Relaxed crystal structures

ZnCrWO7 (P21), relaxed in r2SCAN:
{"group": "P2_1", "cell": {"a": 5.145, "b": 8.221, "c": 7.985, "beta": 104.47}, "sites": [["Zn", "2a", 0.2239, 0.25, 0.2365], ["W", "2a", 0.777, 0.5022, 0.3832], ["Cr", "2a", 0.3933, 0.5812, 0.0012], ["O", "2a", 0.4003, 0.0741, 0.1212], ["O", "2a", 0.2819, 0.4024, 0.0225], ["O", "2a", 0.1531, 0.7078, 0.928], ["O", "2a", 0.5736, 0.6375, 0.2135], ["O", "2a", 0.5948, 0.323, 0.3865], ["O", "2a", 0.0786, 0.4509, 0.33], ["O", "2a", 0.8492, 0.5991, 0.5855]]}

ZnWO4 (C2/m), relaxed in r2SCAN:
{"group": "C2/m", "cell": {"a": 12.834, "b": 3.771, "c": 6.673, "beta": 107.71}, "sites": [["Zn", "4i", 0.1922, 0, 0.3108], ["W", "4i", 0.1031, 0, 0.7227], ["O", "4i", 0.1384, 0, 0.9965], ["O", "4i", 0.2419, 0, 0.6558], ["O", "4i", 0.0478, 0, 0.3636], ["O", "4i", 0.3892, 0, 0.3084]]}

ZnWMoO7 (P21/m), relaxed in r2SCAN:
{"group": "P2_1/m", "cell": {"a": 7.32, "b": 3.686, "c": 9.412, "beta": 108.84}, "sites": [["Zn", "2e", 0.3151, 0.25, 1.0139], ["W", "2e", 0.0254, 0.25, 0.2498], ["Mo", "2e", 0.3376, 0.25, 0.6592], ["O", "2e", 0.8291, 0.25, 0.0672], ["O", "2e", 0.0317, 0.25, 0.7321], ["O", "2e", 0.7404, 0.25, 0.3317], ["O", "2e", 0.2245, 0.25, 0.1865], ["O", "2e", 0.4496, 0.25, 0.8675], ["O", "2e", 0.5382, 0.25, 0.6125], ["O", "2e", 0.1513, 0.25, 0.459]]}

ZnWMoO7 (P21), relaxed in r2SCAN:
{"group": "P2_1", "cell": {"a": 7.352, "b": 3.76, "c": 9.269, "beta": 106.46}, "sites": [["Zn", "2a", 0.3472, 0.31, 0.0343], ["W", "2a", 0.0347, 0.1373, 0.2467], ["Mo", "2a", 0.3161, 0.1423, 0.656], ["O", "2a", 0.8644, 0.107, 0.0662], ["O", "2a", 0.0107, 0.1202, 0.7277], ["O", "2a", 0.7525, 0.1171, 0.3243], ["O", "2a", 0.2442, 0.139, 0.1934], ["O", "2a", 0.4259, 0.0976, 0.871], ["O", "2a", 0.5201, 0.1437, 0.6117], ["O", "2a", 0.1484, 0.1031, 0.4646]]}

Li2ZnWO5 (P4/nmm), relaxed in r2SCAN:
{"group": "P4/nmm", "origin": 2, "cell": {"a": 6.756, "c": 4.517}, "sites": [["Li", "4e", 0, 0, 0.5], ["Zn", "2a", 0.75, 0.25, 0], ["W", "2c", 0.25, 0.25, 0.1374], ["O", "8i", 0.25, 0.5189, 0.2545], ["O", "2c", 0.25, 0.25, 0.7487]]}

Cu2ZnWO5 (P4/n), relaxed in r2SCAN:
{"group": "P4/n", "origin": 2, "cell": {"a": 6.707, "c": 5.014}, "sites": [["Cu", "4e", 0, 0, 0.5], ["Zn", "2a", 0.25, 0.75, 0], ["W", "2c", 0.25, 0.25, 0.1029], ["O", "8g", 0.1641, 0.5125, 0.1996], ["O", "2c", 0.25, 0.25, 0.7562]]}

ZnWO3(TeO3) (P3), relaxed in r2SCAN:
{"group": "P3", "cell": {"a": 5.224, "c": 5.028}, "sites": [["Te", "1a", 0, 0, 0.435], ["Zn", "1b", "1/3", "2/3", 0.0526], ["W", "1c", "2/3", "1/3", -0.0281], ["O", "3d", 0.3328, 0.3068, 0.2476], ["O", "3d", 0.3932, 0.0091, 0.8113]]}

ZnWO3(TeO3) (I222), relaxed in r2SCAN:
{"group": "I222", "cell": {"a": 5.005, "b": 5.289, "c": 20.126}, "sites": [["Zn", "4i", 0, 0, 0.2607], ["Te", "4j", 0, 0.5, 0.3589], ["W", "4j", 0, 0.5, 0.1133], ["O", "8k", 0.2228, 0.6738, 0.297], ["O", "8k", 0.237, 0.1805, 0.3415], ["O", "8k", 0.6636, 0.2101, 0.4379]]}

Na2ZnWO5 (P4/nmm), relaxed in r2SCAN:
{"group": "P4/nmm", "origin": 2, "cell": {"a": 6.891, "c": 5.083}, "sites": [["Na", "4e", 0, 0, 0.5], ["Zn", "2a", 0.75, 0.25, 0], ["W", "2c", 0.25, 0.25, 0.0928], ["O", "8i", 0.25, 0.5122, 0.204], ["O", "2c", 0.25, 0.25, 0.7449]]}
